Relaxed structures: R-3 MgPSe3(0001) on I-42d CuGaSe2(101)

4 cells of MgPSe3(0001) on 4 of CuGaSe2(101), with [10-10] along [010]; the film is strained by +1.1% and −3.2% in the plane and +1.0% along its normal. The learned potential PET-MAD placed the film on the substrate, for up to three pairs of terminations. DFT then relaxed up to 6 Å on each side of the interface, with the rest of the substrate held and the rest of the film rigid, and the same atoms of each slab alone.

The interface (40 Cu, 40 Ga, 24 Mg, 24 P and 152 Se atoms), relaxed in r2SCAN+rVV10:
280
Lattice="-11.1886 0 0 0 -12.3769 0 0 0 57.6" pbc="T T F"
Se -6.977 -7.072 7.026
Se -1.382 -7.072 7.026
Se -9.774 -0.883 7.026
Se -4.179 -0.883 7.026
Se -9.874 -9.463 8.037
Se -4.28 -9.463 8.037
Se -7.077 -3.274 8.037
Se -1.483 -3.274 8.037
Ga -8.784 -11.539 8.215
Ga -3.19 -11.539 8.215
Ga -5.987 -5.35 8.215
Ga -0.393 -5.35 8.215
Ga -8.403 -7.72 8.811
Ga -2.809 -7.72 8.811
Ga -5.606 -1.532 8.811
Ga -0.012 -1.532 8.811
Se -6.907 -11.954 9.59
Se -1.313 -11.954 9.59
Se -9.704 -5.765 9.59
Se -4.11 -5.765 9.59
Cu -11.076 -10.041 10.031
Cu -5.482 -10.041 10.031
Cu -8.279 -3.852 10.031
Cu -2.685 -3.852 10.031
Se -6.99 -8.272 10.728
Se -1.396 -8.272 10.728
Se -9.787 -2.083 10.728
Se -4.193 -2.083 10.728
Cu -5.627 -6.399 11.344
Cu -0.032 -6.399 11.344
Cu -8.424 -0.21 11.344
Cu -2.83 -0.21 11.344
Se -9.795 -10.711 11.962
Se -4.201 -10.711 11.962
Se -6.998 -4.522 11.962
Se -1.404 -4.522 11.962
Ga -8.392 -8.85 12.603
Ga -2.797 -8.85 12.603
Ga -5.594 -2.662 12.603
Ga 0 -2.662 12.603
Se -9.812 -6.987 13.227
Se -4.217 -6.987 13.227
Se -7.015 -0.798 13.227
Se -1.42 -0.798 13.227
Ga -5.594 -11.312 13.851
Ga 0 -11.312 13.851
Ga -8.392 -5.124 13.851
Ga -2.797 -5.124 13.851
Se -6.993 -9.439 14.494
Se -1.399 -9.439 14.494
Se -9.79 -3.251 14.494
Se -4.196 -3.251 14.494
Cu -5.594 -7.586 15.098
Cu 0 -7.586 15.098
Cu -8.392 -1.397 15.098
Cu -2.797 -1.397 15.098
Se -9.768 -11.911 15.722
Se -4.174 -11.911 15.722
Se -6.971 -5.723 15.722
Se -1.377 -5.723 15.722
Cu -8.392 -10.048 16.346
Cu -2.797 -10.048 16.346
Cu -5.594 -3.859 16.346
Cu 0 -3.859 16.346
Se -9.79 -8.194 16.95
Se -4.196 -8.194 16.95
Se -6.993 -2.006 16.95
Se -1.399 -2.006 16.95
Ga -8.392 -6.322 17.593
Ga -2.797 -6.322 17.593
Ga -5.594 -0.133 17.593
Ga 0 -0.133 17.593
Se -7.015 -10.647 18.217
Se -1.42 -10.647 18.217
Se -9.812 -4.458 18.217
Se -4.217 -4.458 18.217
Ga -5.594 -8.784 18.841
Ga 0 -8.784 18.841
Ga -8.392 -2.595 18.841
Ga -2.797 -2.595 18.841
Se -6.993 -6.911 19.484
Se -1.399 -6.911 19.484
Se -9.79 -0.722 19.484
Se -4.196 -0.722 19.484
Cu -8.392 -11.246 20.088
Cu -2.797 -11.246 20.088
Cu -5.594 -5.057 20.088
Cu 0 -5.057 20.088
Se -9.768 -9.383 20.712
Se -4.174 -9.383 20.712
Se -6.971 -3.194 20.712
Se -1.377 -3.194 20.712
Cu -8.392 -7.519 21.336
Cu -2.797 -7.519 21.336
Cu -5.594 -1.331 21.336
Cu 0 -1.331 21.336
Se -6.993 -11.854 21.94
Se -1.399 -11.854 21.94
Se -9.79 -5.666 21.94
Se -4.196 -5.666 21.94
Ga -5.594 -9.981 22.583
Ga 0 -9.981 22.583
Ga -8.392 -3.793 22.583
Ga -2.797 -3.793 22.583
Se -7.015 -8.118 23.207
Se -1.42 -8.118 23.207
Se -9.812 -1.93 23.207
Se -4.217 -1.93 23.207
Ga -5.594 -6.255 23.831
Ga 0 -6.255 23.831
Ga -8.392 -0.067 23.831
Ga -2.797 -0.067 23.831
Se -9.79 -10.57 24.474
Se -4.196 -10.57 24.474
Se -6.993 -4.382 24.474
Se -1.399 -4.382 24.474
Cu -8.392 -8.717 25.078
Cu -2.797 -8.717 25.078
Cu -5.594 -2.529 25.078
Cu 0 -2.529 25.078
Se -9.768 -6.854 25.702
Se -4.174 -6.854 25.702
Se -6.971 -0.665 25.702
Se -1.377 -0.665 25.702
Cu -5.597 -11.192 26.302
Cu -0.003 -11.186 26.323
Cu -2.827 -4.977 26.301
Cu -8.361 -5.014 26.351
Se -6.939 -9.298 26.871
Se -1.403 -9.327 26.91
Se -9.753 -3.132 26.889
Se -4.202 -3.119 26.93
Ga -5.572 -7.452 27.604
Ga 0 -7.466 27.557
Ga -8.356 -1.298 27.601
Ga -2.793 -1.278 27.588
Se -9.715 -11.739 28.125
Se -1.381 -5.567 28.109
Se -4.221 -11.78 28.153
Se -6.933 -5.535 28.212
Ga -8.257 -9.884 28.79
Ga -2.774 -9.932 28.818
Ga -11.128 -3.709 28.778
Ga -5.448 -3.703 28.923
Se -9.677 -7.979 29.407
Se -4.163 -8.04 29.518
Se -1.333 -1.823 29.468
Cu -0.263 -12.038 29.602
Cu -3.06 -5.935 29.644
Se -6.976 -1.865 29.563
Cu -5.937 -12.085 29.683
Cu -8.681 -5.769 29.706
Cu -0.019 -9.357 30.326
Se -1.741 -10.698 30.792
Se -7.282 -10.566 30.809
Se -10.201 -4.43 30.81
Se -4.313 -4.417 30.861
Cu -8.491 -2.916 30.983
Cu -5.531 -9.11 31.083
Cu -2.483 -3.026 31.136
Se -7.024 -5.858 33.538
Se -1.477 -2.838 33.463
Se -8.759 -2.746 33.486
Se -10.764 -12.046 33.589
Se -8.891 -8.963 33.638
Se -5.149 -8.947 33.567
Se -3.25 -5.991 33.648
Se -5.145 -2.732 33.627
Se -3.259 -12.099 33.666
Se -6.986 -12.027 33.683
Se -10.78 -5.994 33.686
Se -1.408 -8.927 33.754
P -7.034 -7.941 34.185
P -1.429 -4.926 34.205
P -1.418 -11.045 34.257
P -6.961 -1.726 34.296
Mg -10.739 -1.758 35.221
Mg -8.878 -4.875 35.27
Mg -5.145 -4.86 35.278
Mg -8.876 -11.052 35.358
Mg -5.119 -11.071 35.362
Mg -3.296 -1.764 35.37
Mg -10.733 -7.977 35.466
Mg -3.241 -7.963 35.452
P -6.993 -7.955 36.421
P -1.413 -4.851 36.432
P -1.404 -11.088 36.476
P -7.013 -1.781 36.498
Se -5.169 -6.91 37.048
Se -7.018 -3.896 37.035
Se -10.75 -3.793 36.975
Se -3.264 -3.846 37.045
Se -1.375 -0.818 37.04
Se -10.76 -10.07 37.129
Se -3.254 -10.073 37.107
Se -6.981 -10.042 37.051
Se -8.815 -6.919 37.071
Se -8.885 -0.778 37.057
Se -5.186 -0.747 37.144
Se -1.391 -6.912 37.152
Se -10.695 -12.195 40.405
Se -7.015 -12.174 40.407
Se -3.282 -12.166 40.407
Se -8.876 -9.072 40.407
Se -5.101 -9.101 40.405
Se -1.421 -9.08 40.407
Se -10.695 -6.007 40.405
Se -7.015 -5.986 40.407
Se -3.282 -5.978 40.407
Se -8.876 -2.883 40.407
Se -5.101 -2.913 40.405
Se -1.421 -2.891 40.407
P -8.862 -11.16 41.023
P -3.267 -8.065 41.023
P -8.862 -4.971 41.023
P -3.267 -1.877 41.023
Mg -5.131 -11.158 42.148
Mg -1.404 -11.163 42.116
Mg -10.725 -8.063 42.148
Mg -6.998 -8.069 42.116
Mg -5.131 -4.969 42.148
Mg -1.404 -4.975 42.116
Mg -10.725 -1.875 42.148
Mg -6.998 -1.881 42.116
P -8.864 -11.164 43.243
P -3.27 -8.07 43.243
P -8.864 -4.976 43.243
P -3.27 -1.882 43.243
Se -3.251 -10.159 43.859
Se -10.711 -10.146 43.855
Se -7.031 -10.127 43.859
Se -8.845 -7.065 43.859
Se -5.116 -7.052 43.855
Se -1.437 -7.033 43.859
Se -10.711 -3.958 43.855
Se -3.251 -3.971 43.859
Se -7.031 -3.939 43.859
Se -8.845 -0.876 43.859
Se -5.116 -0.863 43.855
Se -1.437 -0.845 43.859
Se -10.719 -12.256 47.16
Se -6.956 -12.284 47.155
Se -3.28 -12.276 47.159
Se -8.875 -9.181 47.159
Se -5.125 -9.162 47.16
Se -1.362 -9.19 47.155
Se -10.719 -6.068 47.16
Se -6.956 -6.096 47.155
Se -3.28 -6.087 47.159
Se -8.875 -2.993 47.159
Se -5.125 -2.974 47.16
Se -1.362 -3.002 47.155
P -5.122 -11.252 47.776
P -10.716 -8.158 47.776
P -5.122 -5.064 47.776
P -10.716 -1.97 47.776
Mg -8.851 -11.261 48.875
Mg -1.392 -11.258 48.883
Mg -6.986 -8.164 48.883
Mg -3.257 -8.167 48.875
Mg -8.851 -5.073 48.875
Mg -1.392 -5.07 48.883
Mg -6.986 -1.975 48.883
Mg -3.257 -1.978 48.875
P -5.123 -11.264 49.993
P -10.717 -8.17 49.993
P -5.123 -5.076 49.993
P -10.717 -1.982 49.993
Se -10.714 -10.261 50.605
Se -6.962 -10.238 50.607
Se -3.286 -10.236 50.609
Se -5.12 -7.167 50.605
Se -8.88 -7.141 50.609
Se -1.367 -7.144 50.607
Se -10.714 -4.073 50.605
Se -6.962 -4.05 50.607
Se -3.286 -4.047 50.609
Se -8.88 -0.953 50.609
Se -5.12 -0.978 50.605
Se -1.367 -0.956 50.607

The strained slab of R-3 MgPSe3(0001) alone (24 Mg, 24 P and 72 Se atoms), relaxed in r2SCAN+rVV10:
120
Lattice="-11.1886 0 0 0 -12.3769 0 0 0 30.24" pbc="T T F"
Se -10.769 -12.068 6.633
Se -7.022 -12.051 6.638
Se -3.255 -12.078 6.634
Se -8.85 -8.985 6.634
Se -5.175 -8.972 6.633
Se -1.428 -8.956 6.638
Se -10.769 -5.88 6.633
Se -7.022 -5.862 6.637
Se -3.256 -5.891 6.633
Se -8.849 -2.797 6.634
Se -5.174 -2.785 6.632
Se -1.429 -2.769 6.639
P -1.421 -11.046 7.248
P -7.016 -7.952 7.248
P -1.421 -4.86 7.248
P -7.015 -1.765 7.248
Mg -5.147 -11.052 8.348
Mg -10.741 -7.959 8.348
Mg -5.147 -4.864 8.347
Mg -10.741 -1.771 8.348
Mg -8.884 -11.052 8.368
Mg -3.29 -7.957 8.368
Mg -8.884 -4.865 8.368
Mg -3.29 -1.769 8.368
P -1.422 -11.058 9.471
P -7.016 -7.963 9.471
P -1.422 -4.87 9.471
P -7.015 -1.776 9.471
Se -7.004 -10.055 10.081
Se -10.777 -10.022 10.087
Se -3.267 -10.039 10.083
Se -1.409 -6.962 10.081
Se -8.862 -6.947 10.084
Se -5.182 -6.927 10.087
Se -7.004 -3.868 10.081
Se -3.267 -3.852 10.082
Se -10.776 -3.834 10.087
Se -8.86 -0.758 10.083
Se -1.409 -0.773 10.081
Se -5.183 -0.738 10.087
Se -10.71 -12.186 13.394
Se -7.03 -12.165 13.396
Se -3.296 -12.157 13.396
Se -8.891 -9.063 13.396
Se -5.115 -9.092 13.394
Se -1.435 -9.071 13.396
Se -10.71 -5.998 13.394
Se -7.03 -5.977 13.396
Se -3.296 -5.969 13.396
Se -8.891 -2.875 13.396
Se -5.115 -2.904 13.394
Se -1.435 -2.883 13.396
P -8.876 -11.151 14.012
P -3.282 -8.057 14.012
P -8.876 -4.962 14.012
P -3.282 -1.868 14.012
Mg -1.418 -11.155 15.105
Mg -5.145 -11.149 15.137
Mg -10.739 -8.055 15.137
Mg -7.012 -8.06 15.105
Mg -5.145 -4.96 15.137
Mg -1.418 -4.966 15.105
Mg -10.739 -1.866 15.137
Mg -7.012 -1.872 15.105
P -8.878 -11.156 16.232
P -3.284 -8.061 16.232
P -8.878 -4.967 16.232
P -3.284 -1.873 16.232
Se -3.266 -10.15 16.848
Se -10.725 -10.137 16.843
Se -7.046 -10.118 16.848
Se -8.86 -7.056 16.848
Se -5.131 -7.043 16.843
Se -1.451 -7.024 16.848
Se -3.266 -3.962 16.848
Se -10.725 -3.949 16.843
Se -7.046 -3.93 16.848
Se -8.86 -0.868 16.848
Se -5.131 -0.855 16.843
Se -1.451 -0.836 16.848
Se -6.97 -12.276 20.144
Se -3.295 -12.267 20.148
Se -10.734 -12.248 20.149
Se -8.889 -9.173 20.148
Se -5.139 -9.153 20.149
Se -1.376 -9.181 20.144
Se -10.734 -6.059 20.149
Se -6.97 -6.087 20.144
Se -3.295 -6.078 20.148
Se -8.889 -2.984 20.148
Se -5.139 -2.965 20.149
Se -1.376 -2.993 20.144
P -5.136 -11.244 20.765
P -10.73 -8.149 20.765
P -5.136 -5.055 20.765
P -10.73 -1.961 20.765
Mg -8.866 -11.252 21.864
Mg -1.406 -11.249 21.872
Mg -7.001 -8.155 21.872
Mg -3.271 -8.158 21.864
Mg -8.866 -5.064 21.864
Mg -1.406 -5.061 21.872
Mg -7.001 -1.966 21.872
Mg -3.271 -1.97 21.864
P -5.137 -11.256 22.982
P -10.732 -8.161 22.982
P -5.137 -5.067 22.982
P -10.732 -1.973 22.982
Se -10.729 -10.252 23.594
Se -6.976 -10.229 23.596
Se -3.301 -10.227 23.598
Se -5.134 -7.158 23.594
Se -8.895 -7.132 23.598
Se -1.382 -7.135 23.596
Se -10.729 -4.064 23.594
Se -6.976 -4.041 23.596
Se -3.301 -4.038 23.598
Se -5.134 -0.97 23.594
Se -8.895 -0.944 23.598
Se -1.382 -0.947 23.596

The interface (40 Cu, 40 Ga, 24 Mg, 24 P and 152 Se atoms), relaxed in r2SCAN+rVV10:
280
Lattice="-11.1886 0 0 0 -12.3769 0 0 0 57.6" pbc="T T F"
Se -7.374 -10.71 6.814
Se -1.78 -10.71 6.814
Se -10.171 -4.522 6.814
Se -4.577 -4.522 6.814
Cu -5.675 -11.995 7.504
Cu -0.081 -11.995 7.504
Cu -8.472 -5.806 7.504
Cu -2.878 -5.806 7.504
Cu -5.917 -9.428 8.099
Cu -0.322 -9.428 8.099
Cu -8.714 -3.24 8.099
Cu -3.119 -3.24 8.099
Se -6.889 -7.151 8.397
Se -1.294 -7.151 8.397
Se -9.686 -0.962 8.397
Se -4.092 -0.962 8.397
Ga -8.307 -11.367 8.905
Ga -2.712 -11.367 8.905
Ga -11.104 -5.178 8.905
Ga -5.51 -5.178 8.905
Se -9.768 -9.536 9.65
Se -4.174 -9.536 9.65
Se -6.971 -3.348 9.65
Se -1.377 -3.348 9.65
Ga -8.387 -7.625 10.247
Ga -2.793 -7.625 10.247
Ga -11.184 -1.436 10.247
Ga -5.59 -1.436 10.247
Se -6.996 -11.958 10.885
Se -1.402 -11.958 10.885
Se -9.793 -5.77 10.885
Se -4.199 -5.77 10.885
Cu -5.6 -10.112 11.489
Cu -0.005 -10.112 11.489
Cu -8.397 -3.923 11.489
Cu -2.803 -3.923 11.489
Se -6.971 -8.251 12.112
Se -1.377 -8.251 12.112
Se -9.768 -2.063 12.112
Se -4.174 -2.063 12.112
Cu -5.594 -6.388 12.736
Cu 0 -6.388 12.736
Cu -8.392 -0.2 12.736
Cu -2.797 -0.2 12.736
Se -9.79 -10.723 13.341
Se -4.196 -10.723 13.341
Se -6.993 -4.535 13.341
Se -1.399 -4.535 13.341
Ga -8.392 -8.85 13.984
Ga -2.797 -8.85 13.984
Ga -5.594 -2.662 13.984
Ga 0 -2.662 13.984
Se -9.812 -6.987 14.607
Se -4.217 -6.987 14.607
Se -7.015 -0.798 14.607
Se -1.42 -0.798 14.607
Ga -5.594 -11.312 15.231
Ga 0 -11.312 15.231
Ga -8.392 -5.124 15.231
Ga -2.797 -5.124 15.231
Se -6.993 -9.439 15.874
Se -1.399 -9.439 15.874
Se -9.79 -3.251 15.874
Se -4.196 -3.251 15.874
Cu -5.594 -7.586 16.479
Cu 0 -7.586 16.479
Cu -8.392 -1.397 16.479
Cu -2.797 -1.397 16.479
Se -9.768 -11.911 17.102
Se -4.174 -11.911 17.102
Se -6.971 -5.723 17.102
Se -1.377 -5.723 17.102
Cu -8.392 -10.048 17.726
Cu -2.797 -10.048 17.726
Cu -5.594 -3.859 17.726
Cu 0 -3.859 17.726
Se -9.79 -8.194 18.331
Se -4.196 -8.194 18.331
Se -6.993 -2.006 18.331
Se -1.399 -2.006 18.331
Ga -8.392 -6.322 18.974
Ga -2.797 -6.322 18.974
Ga -5.594 -0.133 18.974
Ga 0 -0.133 18.974
Se -7.015 -10.647 19.598
Se -1.42 -10.647 19.598
Se -9.812 -4.458 19.598
Se -4.217 -4.458 19.598
Ga -5.594 -8.784 20.221
Ga 0 -8.784 20.221
Ga -8.392 -2.595 20.221
Ga -2.797 -2.595 20.221
Se -6.993 -6.911 20.864
Se -1.399 -6.911 20.864
Se -9.79 -0.722 20.864
Se -4.196 -0.722 20.864
Cu -8.392 -11.246 21.469
Cu -2.797 -11.246 21.469
Cu -5.594 -5.057 21.469
Cu 0 -5.057 21.469
Se -9.768 -9.383 22.093
Se -4.174 -9.383 22.093
Se -6.971 -3.194 22.093
Se -1.377 -3.194 22.093
Cu -8.392 -7.519 22.716
Cu -2.797 -7.519 22.716
Cu -5.594 -1.331 22.716
Cu 0 -1.331 22.716
Se -6.993 -11.854 23.321
Se -1.399 -11.854 23.321
Se -9.79 -5.666 23.321
Se -4.196 -5.666 23.321
Ga -5.594 -9.981 23.964
Ga 0 -9.981 23.964
Ga -8.392 -3.793 23.964
Ga -2.797 -3.793 23.964
Se -7.015 -8.118 24.588
Se -1.42 -8.118 24.588
Se -9.812 -1.93 24.588
Se -4.217 -1.93 24.588
Ga -5.594 -6.255 25.212
Ga 0 -6.255 25.212
Ga -8.392 -0.067 25.212
Ga -2.797 -0.067 25.212
Se -9.79 -10.582 25.861
Se -4.194 -10.58 25.859
Se -6.994 -4.394 25.859
Se -1.394 -4.391 25.859
Cu -8.403 -8.712 26.476
Cu -2.8 -8.717 26.48
Cu -5.602 -2.53 26.475
Cu -0.005 -2.523 26.48
Se -9.782 -6.842 27.087
Se -4.178 -6.842 27.079
Se -6.981 -0.657 27.081
Se -1.384 -0.646 27.078
Cu -11.063 -11.265 27.801
Cu -5.48 -11.27 27.783
Cu -8.276 -5.08 27.789
Cu -2.668 -5.084 27.792
Se -6.894 -9.358 28.219
Se -1.29 -9.351 28.227
Se -9.686 -3.166 28.227
Se -4.084 -3.171 28.211
Ga -5.594 -7.402 28.98
Ga -0.002 -7.384 29.002
Ga -8.385 -1.207 28.995
Ga -2.812 -1.195 28.972
Ga -8.769 -9.773 29.587
Ga -3.172 -9.781 29.579
Ga -5.966 -3.605 29.561
Ga -0.379 -3.577 29.587
Se -9.855 -11.848 29.786
Se -4.28 -11.844 29.773
Se -7.065 -5.669 29.768
Se -1.476 -5.647 29.791
Se -4.145 -8.037 30.74
Se -6.934 -1.874 30.743
Se -1.349 -1.81 30.721
Se -9.762 -8.05 30.769
Se -9.02 -9.777 33.834
Se -5.361 -9.784 33.825
Se -1.605 -9.766 33.809
Se -7.19 -6.705 33.815
Se -9.032 -3.582 33.828
Se -5.336 -3.596 33.822
Se -10.938 -0.489 33.838
Se -3.423 -0.483 33.814
Se -10.95 -6.644 33.856
Se -3.426 -6.627 33.883
Se -1.597 -3.621 33.889
Se -7.207 -0.501 33.864
P -7.189 -4.613 34.424
P -7.189 -10.794 34.482
P -1.595 -7.681 34.457
P -1.592 -1.515 34.45
Mg -10.919 -10.788 35.544
Mg -3.467 -10.787 35.548
Mg -5.321 -7.698 35.545
Mg -5.316 -1.502 35.538
Mg -9.055 -7.693 35.554
Mg -10.913 -4.592 35.59
Mg -3.456 -4.592 35.619
Mg -9.064 -1.506 35.575
P -7.19 -10.778 36.698
P -1.591 -7.694 36.683
P -7.187 -4.596 36.655
P -1.596 -1.49 36.674
Se -9.037 -11.798 37.3
Se -5.351 -11.818 37.293
Se -1.591 -11.771 37.273
Se -10.941 -8.73 37.282
Se -7.179 -8.68 37.29
Se -3.439 -8.717 37.281
Se -9.026 -5.616 37.281
Se -5.362 -5.633 37.288
Se -1.576 -5.609 37.321
Se -10.952 -2.52 37.306
Se -7.174 -2.505 37.269
Se -3.445 -2.498 37.295
Se -9.057 -9.681 40.624
Se -5.282 -9.651 40.623
Se -1.602 -9.672 40.624
Se -10.876 -6.557 40.623
Se -7.196 -6.578 40.624
Se -3.463 -6.586 40.624
Se -9.057 -3.492 40.624
Se -5.282 -3.463 40.623
Se -1.602 -3.484 40.624
Se -10.876 -0.369 40.623
Se -7.196 -0.39 40.624
Se -3.463 -0.398 40.624
P -3.448 -10.687 41.241
P -9.043 -7.593 41.241
P -3.448 -4.498 41.241
P -9.043 -1.404 41.241
Mg -7.179 -10.683 42.333
Mg -1.585 -7.589 42.333
Mg -7.179 -4.495 42.333
Mg -1.585 -1.401 42.333
Mg -10.906 -10.689 42.366
Mg -5.312 -7.595 42.366
Mg -10.906 -4.5 42.366
Mg -5.312 -1.406 42.366
P -3.451 -10.682 43.461
P -9.045 -7.588 43.461
P -3.451 -4.494 43.461
P -9.045 -1.399 43.461
Se -9.027 -11.688 44.076
Se -5.297 -11.701 44.072
Se -1.618 -11.719 44.077
Se -10.892 -8.606 44.072
Se -7.212 -8.625 44.077
Se -3.432 -8.593 44.076
Se -9.027 -5.499 44.076
Se -5.297 -5.512 44.072
Se -1.618 -5.531 44.077
Se -10.892 -2.418 44.072
Se -7.212 -2.437 44.077
Se -3.432 -2.405 44.076
Se -9.056 -9.571 47.376
Se -5.306 -9.59 47.377
Se -1.543 -9.562 47.373
Se -10.9 -6.496 47.377
Se -7.137 -6.468 47.373
Se -3.461 -6.477 47.376
Se -9.056 -3.382 47.376
Se -5.306 -3.402 47.377
Se -1.543 -3.374 47.373
Se -10.9 -0.308 47.377
Se -7.137 -0.279 47.373
Se -3.461 -0.288 47.376
P -10.897 -10.594 47.993
P -5.303 -7.5 47.993
P -10.897 -4.406 47.993
P -5.303 -1.311 47.993
Mg -7.167 -10.589 49.1
Mg -3.438 -10.585 49.093
Mg -9.032 -7.491 49.093
Mg -1.573 -7.494 49.1
Mg -7.167 -4.4 49.1
Mg -3.438 -4.397 49.093
Mg -9.032 -1.303 49.093
Mg -1.573 -1.306 49.1
P -10.898 -10.582 50.21
P -5.304 -7.488 50.21
P -10.898 -4.394 50.21
P -5.304 -1.3 50.21
Se -9.062 -11.611 50.826
Se -5.301 -11.586 50.822
Se -1.548 -11.608 50.825
Se -10.895 -8.491 50.822
Se -7.143 -8.514 50.825
Se -3.467 -8.517 50.826
Se -9.062 -5.423 50.826
Se -5.301 -5.397 50.822
Se -1.548 -5.42 50.825
Se -10.895 -2.303 50.822
Se -7.143 -2.326 50.825
Se -3.467 -2.328 50.826
